Relaxed point defects in Dy2O3 (C2/m)

Each is one defect in a periodic cell, named by the atoms that it adds and removes. Nearby atoms may have rearranged, and its site needn't be the most stable one. Unless it was free, the lattice is the bulk crystal's, which may come from another functional.

One interstitial N atom (Dy60NO90, atomic moments summing to 0.8 μB), relaxed in r2SCAN:
151
Lattice="-5.4484 8.7131 -8.4656 -5.4484 -8.7131 -8.4656 -13.9116 0 -0.0066" pbc="T T T"
O -20.283 0.007 -16.698
Dy -22.285 0.025 -15.777
Dy -18.566 0 -15.353
O -9.656 -1.747 -14.547
O -16.474 -0.039 -14.52
O -9.526 1.795 -14.515
O -18.787 -1.741 -14.032
O -11.808 0.066 -14.044
O -18.76 1.731 -14.028
O -14.054 -1.766 -13.887
O -21.3 0.001 -13.726
O -14.335 1.756 -13.747
Dy -9.748 -3.493 -12.796
Dy -16.763 -1.736 -12.789
Dy -9.769 0.007 -12.841
Dy -16.691 1.744 -12.807
Dy -9.755 3.486 -12.805
Dy -13.549 -3.516 -12.565
Dy -20.519 -1.737 -12.588
Dy -13.532 0.012 -12.604
Dy -20.501 1.75 -12.592
Dy -13.553 3.497 -12.596
O -15.878 -3.452 -11.687
O -8.991 -1.73 -11.656
O -15.913 -0.014 -11.674
O -15.929 3.485 -11.652
O -8.999 5.23 -11.651
O -8.942 -5.24 -11.649
O -8.995 1.746 -11.639
O -18.449 -5.081 -11.44
O -11.48 -3.487 -11.35
O -18.452 -1.716 -11.379
O -11.497 0.002 -11.392
O -18.432 1.739 -11.387
O -11.497 3.482 -11.387
O -18.427 5.23 -11.367
O -13.754 -5.248 -10.872
O -20.736 -3.453 -10.864
O -13.747 -1.737 -10.883
O -20.72 0.009 -10.856
O -13.756 1.746 -10.869
O -20.712 3.467 -10.869
O -13.764 5.23 -10.863
Dy -18.388 -6.873 -10.218
Dy -11.658 -1.734 -10.051
Dy -11.658 1.745 -10.062
Dy -18.608 3.484 -10.06
Dy -11.665 5.227 -10.074
Dy -11.644 -5.225 -10.035
Dy -18.655 -3.439 -10.011
Dy -18.625 0.023 -10.042
Dy -18.635 6.932 -10.016
Dy -14.823 -6.938 -9.622
Dy -7.845 -5.234 -9.627
Dy -14.846 -3.463 -9.627
Dy -7.918 -1.735 -9.634
Dy -14.84 0.006 -9.647
Dy -7.909 1.729 -9.633
Dy -14.848 3.489 -9.625
Dy -7.917 5.193 -9.641
Dy -14.855 6.967 -9.633
O -16.799 -6.887 -8.691
O -9.902 -5.236 -8.723
O -16.869 -3.456 -8.74
O -9.934 -1.736 -8.716
O -16.869 0.006 -8.741
O -9.94 1.734 -8.714
O -16.878 3.48 -8.726
O -9.963 5.181 -8.729
O -16.865 6.964 -8.713
O -12.395 -6.961 -8.463
O -19.357 -5.117 -8.476
O -12.387 -3.48 -8.464
O -5.449 -1.714 -8.461
O -12.4 0.003 -8.471
O -19.356 1.729 -8.482
O -12.415 3.483 -8.474
O -5.451 5.146 -8.459
O -12.408 6.965 -8.477
O -5.994 8.229 -8.519
N -18.887 -8.309 -8.441
O -7.917 -6.994 -8.233
O -14.842 -5.178 -8.211
O -7.927 -3.474 -8.214
O -14.861 -1.727 -8.226
O -7.934 0.001 -8.203
O -14.87 1.739 -8.224
O -7.934 3.463 -8.198
O -14.89 5.229 -8.212
O -8.016 6.89 -8.245
Dy -9.941 -6.971 -7.309
Dy -16.888 -5.185 -7.296
Dy -9.956 -3.486 -7.313
Dy -16.893 -1.721 -7.308
Dy -9.964 0 -7.294
Dy -16.888 1.742 -7.309
Dy -9.958 3.469 -7.309
Dy -16.954 5.234 -7.311
Dy -9.988 6.942 -7.321
Dy -6.175 -6.89 -6.9
Dy -13.136 -5.222 -6.867
Dy -6.188 -3.458 -6.887
Dy -13.142 -1.74 -6.879
Dy -6.179 -0.005 -6.899
Dy -13.143 1.743 -6.892
Dy -6.146 3.453 -6.929
Dy -13.155 5.229 -6.902
Dy -6.442 6.883 -6.695
O -11.038 -5.23 -6.077
O -4.087 -3.451 -6.07
O -11.046 -1.739 -6.073
O -4.082 0.002 -6.086
O -11.056 1.743 -6.056
O -4.068 3.46 -6.076
O -11.046 5.258 -6.063
O -6.369 -5.187 -5.559
O -6.371 -1.72 -5.554
O -13.306 0.005 -5.555
O -6.353 1.731 -5.562
O -13.322 3.493 -5.586
O -13.303 -3.478 -5.549
O -6.357 5.083 -5.493
O -15.808 -5.216 -5.284
O -8.881 -3.475 -5.287
O -15.806 -1.736 -5.303
O -8.885 0.025 -5.273
O -15.813 1.741 -5.288
O -15.865 5.249 -5.288
O -8.929 3.463 -5.25
Dy -4.307 -1.741 -4.352
Dy -4.288 1.75 -4.356
Dy -11.255 3.521 -4.368
Dy -11.25 -3.479 -4.339
Dy -11.271 0 -4.333
Dy -15.044 -3.469 -4.129
Dy -8.115 -1.731 -4.135
Dy -15.031 0.004 -4.108
Dy -8.044 1.746 -4.149
Dy -15.057 3.502 -4.145
O -10.454 -1.74 -3.2
O -3.515 0.008 -3.215
O -10.73 1.775 -3.058
O -6.046 -1.726 -2.914
O -13.002 -0.049 -2.905
O -6.017 1.75 -2.91
O -15.283 -1.782 -2.426
O -8.326 0.048 -2.424
O -15.163 1.752 -2.4
Dy -6.239 0.008 -1.591
Dy -2.528 -0.029 -1.19
O -4.519 -0.005 -0.252
